Relaxed crystal structures

AcFeO3 (Pm-3m), relaxed in r2SCAN+U:
{"group": "Pm-3m", "cell": {"a": 3.981}, "sites": [["Fe", "1a", 0, 0, 0], ["Ac", "1b", 0.5, 0.5, 0.5], ["O", "3d", 0.5, 0, 0]]}

CaFeO2 (P4/mmm), relaxed in r2SCAN+U:
{"group": "P4/mmm", "cell": {"a": 3.941, "c": 3.193}, "sites": [["Fe", "1a", 0, 0, 0], ["Ca", "1d", 0.5, 0.5, 0.5], ["O", "2f", 0.5, 0, 0]]}

LiAc2FeO6 (Fm-3m), relaxed in r2SCAN+U:
{"group": "Fm-3m", "cell": {"a": 7.798}, "sites": [["Fe", "4a", 0, 0, 0], ["Li", "4b", 0.5, 0.5, 0.5], ["Ac", "8c", 0.25, 0.25, 0.25], ["O", "24e", 0.2378, 0, 0]]}

Ba3AcFe4O12 (Im-3m), relaxed in r2SCAN+U:
{"group": "Im-3m", "cell": {"a": 7.929}, "sites": [["Ac", "2a", 0, 0, 0], ["Ba", "6b", 0, 0.5, 0.5], ["Fe", "8c", 0.25, 0.25, 0.25], ["O", "24h", 0, 0.2453, 0.2453]]}

KAcFe2O6 (Fm-3m), relaxed in r2SCAN+U:
{"group": "Fm-3m", "cell": {"a": 7.767}, "sites": [["Ac", "4a", 0, 0, 0], ["K", "4b", 0.5, 0.5, 0.5], ["Fe", "8c", 0.25, 0.25, 0.25], ["O", "24d", 0, 0.25, 0.25]]}
